Relaxed structures: Sc12FeRu17Sn6

A second Fe atom was put on Ru sites at different distances from the first, in Fe-doped Sc2Ru3Sn. All runs used one cell of 36 atoms, in which the atoms and the lattice relaxed.

Sc12FeRu17Sn6 (P-31m), spin-polarized, relaxed in r2SCAN:
{"group": "P-31m", "cell": {"a": 7.896, "c": 10.842}, "sites": [["Fe", "1a", 0, 0, 0], ["Ru", "1b", 0, 0, 0.5], ["Ru", "2c", "1/3", "2/3", 0], ["Ru", "2d", "1/3", "2/3", 0.5], ["Ru", "6k", 0, 0.3285, 0.8371], ["Ru", "6k", 0, 0.3332, 0.3341], ["Sc", "6k", 0, 0.3333, 0.5853], ["Sc", "6k", 0, 0.3412, 0.0871], ["Sn", "2e", 0, 0, 0.2506], ["Sn", "4h", "1/3", "2/3", 0.2504]]}

Sc12FeRu17Sn6 (P-31m), spin-polarized, relaxed in PBEsol:
{"group": "P-31m", "cell": {"a": 7.824, "c": 10.783}, "sites": [["Fe", "1a", 0, 0, 0], ["Ru", "1b", 0, 0, 0.5], ["Ru", "2c", "1/3", "2/3", 0], ["Ru", "2d", "1/3", "2/3", 0.5], ["Ru", "6k", 0, 0.3299, 0.1628], ["Ru", "6k", 0, 0.3332, 0.6655], ["Sc", "6k", 0, 0.3333, 0.415], ["Sc", "6k", 0, 0.3374, 0.9142], ["Sn", "2e", 0, 0, 0.2488], ["Sn", "4h", "1/3", "2/3", 0.2502]]}

Sc6FeRu8Sn3 (Cm), close pair, spin-polarized, relaxed in PBEsol:
{"group": "Cm", "cell": {"a": 7.809, "b": 13.537, "c": 10.789, "beta": 90.14}, "sites": [["Fe", "2a", 0.1822, 0.5, 0.8449], ["Fe", "2a", 0.4809, 0.5, 0.993], ["Ru", "2a", 0, 0, 0.499], ["Ru", "2a", 0.167, 0.5, 0.3363], ["Ru", "2a", 0.3305, 0, 0.1635], ["Ru", "2a", 0.3347, 0, 0.6658], ["Ru", "4b", 0.0005, 0.3336, 0.5004], ["Ru", "4b", 0.0016, 0.3354, 0.9993], ["Ru", "4b", 0.1656, 0.1653, 0.8355], ["Ru", "4b", 0.1664, 0.1662, 0.3344], ["Ru", "4b", 0.3338, 0.3341, 0.1627], ["Ru", "4b", 0.3341, 0.3336, 0.6662], ["Sc", "2a", 0.1618, 0.5, 0.0902], ["Sc", "2a", 0.1683, 0.5, 0.5853], ["Sc", "2a", 0.3333, 0, 0.4152], ["Sc", "2a", 0.3339, 0, 0.9143], ["Sc", "4b", 0.1665, 0.1668, 0.0853], ["Sc", "4b", 0.1673, 0.1669, 0.5845], ["Sc", "4b", 0.3329, 0.329, 0.9146], ["Sc", "4b", 0.3335, 0.3333, 0.4149], ["Sn", "2a", 0.001, 0, 0.7492], ["Sn", "2a", 0.4993, 0.5, 0.2466], ["Sn", "4b", 0.0021, 0.3348, 0.7502], ["Sn", "4b", 0.4995, 0.1672, 0.2503]]}

Sc6FeRu8Sn3 (Cm), middle pair, spin-polarized, relaxed in r2SCAN:
{"group": "Cm", "cell": {"a": 7.908, "b": 13.684, "c": 10.84, "beta": 90.1}, "sites": [["Fe", "2a", 0.0017, 0, 0.999], ["Fe", "2a", 0.3321, 0, 0.3381], ["Ru", "2a", 0.0055, 0, 0.4977], ["Ru", "2a", 0.1675, 0.5, 0.1644], ["Ru", "2a", 0.1679, 0.5, 0.6652], ["Ru", "2a", 0.329, 0, 0.8385], ["Ru", "4b", 0.0001, 0.3333, 0.9998], ["Ru", "4b", 0.166, 0.1628, 0.1641], ["Ru", "4b", 0.1661, 0.1671, 0.665], ["Ru", "4b", 0.3331, 0.3334, 0.3336], ["Ru", "4b", 0.336, 0.3359, 0.8377], ["Ru", "4b", 0.4966, 0.1635, 0.4978], ["Sc", "2a", 0.1602, 0.5, 0.9131], ["Sc", "2a", 0.1732, 0.5, 0.4153], ["Sc", "2a", 0.3332, 0, 0.5919], ["Sc", "2a", 0.3415, 0, 0.0847], ["Sc", "4b", 0.1624, 0.1705, 0.4155], ["Sc", "4b", 0.1707, 0.1709, 0.9126], ["Sc", "4b", 0.3298, 0.3298, 0.0866], ["Sc", "4b", 0.3333, 0.3334, 0.5866], ["Sn", "2a", 0, 0, 0.7489], ["Sn", "2a", 0.4964, 0.5, 0.2485], ["Sn", "4b", 0.0004, 0.3331, 0.7492], ["Sn", "4b", 0.0012, 0.3321, 0.2489]]}

Sc6FeRu8Sn3 (Cm), middle pair, spin-polarized, relaxed in PBEsol:
{"group": "Cm", "cell": {"a": 7.816, "b": 13.534, "c": 10.78, "beta": 90.0}, "sites": [["Fe", "2a", 0.0013, 0, 0.0001], ["Fe", "2a", 0.3324, 0, 0.6629], ["Ru", "2a", 0.0046, 0, 0.5017], ["Ru", "2a", 0.1674, 0.5, 0.3352], ["Ru", "2a", 0.1685, 0.5, 0.8363], ["Ru", "2a", 0.3301, 0, 0.162], ["Ru", "4b", 0.0001, 0.3334, 0.9999], ["Ru", "4b", 0.1657, 0.1647, 0.8363], ["Ru", "4b", 0.1663, 0.1668, 0.3353], ["Ru", "4b", 0.3334, 0.3334, 0.6658], ["Ru", "4b", 0.3348, 0.3348, 0.1627], ["Ru", "4b", 0.4977, 0.1644, 0.5015], ["Sc", "2a", 0.164, 0.5, 0.0856], ["Sc", "2a", 0.1698, 0.5, 0.5851], ["Sc", "2a", 0.3333, 0, 0.4125], ["Sc", "2a", 0.3367, 0, 0.9145], ["Sc", "4b", 0.1649, 0.1683, 0.5851], ["Sc", "4b", 0.1682, 0.1685, 0.0857], ["Sc", "4b", 0.332, 0.3318, 0.9144], ["Sc", "4b", 0.3335, 0.3334, 0.4145], ["Sn", "2a", 0.0007, 0, 0.7522], ["Sn", "2a", 0.4998, 0.5, 0.2488], ["Sn", "4b", 0.0001, 0.3333, 0.2503], ["Sn", "4b", 0.4993, 0.1659, 0.7502]]}

Sc6FeRu8Sn3 (P-31m), far pair, spin-polarized, relaxed in r2SCAN:
{"group": "P-31m", "cell": {"a": 7.914, "c": 5.407}, "sites": [["Fe", "1a", 0, 0, 0], ["Ru", "2c", "1/3", "2/3", 0], ["Ru", "6k", 0, 0.3284, 0.3252], ["Sc", "6k", 0, 0.3411, 0.825], ["Sn", "1b", 0, 0, 0.5], ["Sn", "2d", "1/3", "2/3", 0.5]]}

Sc6FeRu8Sn3 (P-31m), far pair, spin-polarized, relaxed in PBEsol:
{"group": "P-31m", "cell": {"a": 7.829, "c": 5.378}, "sites": [["Fe", "1a", 0, 0, 0], ["Ru", "2c", "1/3", "2/3", 0], ["Ru", "6k", 0, 0.3298, 0.3257], ["Sc", "6k", 0, 0.337, 0.8277], ["Sn", "1b", 0, 0, 0.5], ["Sn", "2d", "1/3", "2/3", 0.5]]}
